Computed properties of Sr2In (P-62m)

The starting structure is a guess, made by putting other elements into another crystal's structure, and relaxing or resizing it with learned potentials.

r2SCAN: meta-GGA DFT (our DFT code), gave the structure
HSE06: hybrid DFT (our DFT code), relaxed for itself
PBEsol: plane-wave DFT (our DFT code), relaxed for itself
PET-OMAD-S: machine-learned potential, relaxed for itself

Computing times, on virtual CPUs of a shared AMD EPYC server
Method | k-points | One run
r2SCAN (our DFT code) | 4×4×7 | 68 s on 1 CPU
r2SCAN (GPAW) | 4×4×7 | not given
PBEsol (our DFT code) | 4×4×7 | 38 s on 1 CPU
r2SCAN+SOC (our DFT code) | 4×4×7 | 90 s on 2 CPUs
HSE06 (our DFT code) | 4×4×7 | 83 s on 6 CPUs
HSE12 (our DFT code) | 4×4×7 | 85 s on 6 CPUs
PET-OMAD-S | n/a | under 1 s on 1 CPU
One run is the wall time to compute the 9-atom cell from scratch, at fixed geometry with those k-points, plus any analysis of its bands, orbitals and charges, which differs between methods.

r2SCAN: This metal's shear constants change too much with the k-mesh or smearing to give. HSE06 tends to make a metal's bands too wide and its moments too large, so a GGA is often nearer to measurement. The density of states is a broadened average over interpolated bands, and can be 20% or more from the value at the Fermi level itself.

data_Sr2In
_symmetry_space_group_name_H-M 'P-62m'
_symmetry_Int_Tables_number 189
_cell_length_a 9.582
_cell_length_b 9.582
_cell_length_c 4.558
_cell_angle_alpha 90
_cell_angle_beta 90
_cell_angle_gamma 120
loop_
_atom_site_label
_atom_site_fract_x
_atom_site_fract_y
_atom_site_fract_z
Sr1 0 0.4023 0
Sr2 0 0.7372 0.5
In1 0 0 0
In2 0.3333 0.6667 0.5

Property | r2SCAN | HSE06 | PBEsol | PET-OMAD-S
Formation energy (eV/atom) | −0.402 | −0.343 | −0.315 | −0.318
Volume per atom (Å³) | 40.27 | 40.82 | 38.53 | 38.70
Bulk modulus (GPa) | 23 | 22 | 23 | 21
Density of states at E_F (states/eV per atom) | 0.79 | 0.56 | 0.92 | n/a
Shear modulus (GPa) | n/a | 13 | 10 | 11
Debye temperature from elasticity (K) | n/a | 176 | 151 | 161

It has no band gap in r2SCAN. It has none in HSE06 or HSE12 either. With 5×5×9 k-points in place of 4×4×7, r2SCAN gives a density of states at E_F of 0.89 states/eV per atom.

At 0 K, PBEsol finds no imaginary vibration at the zone centre.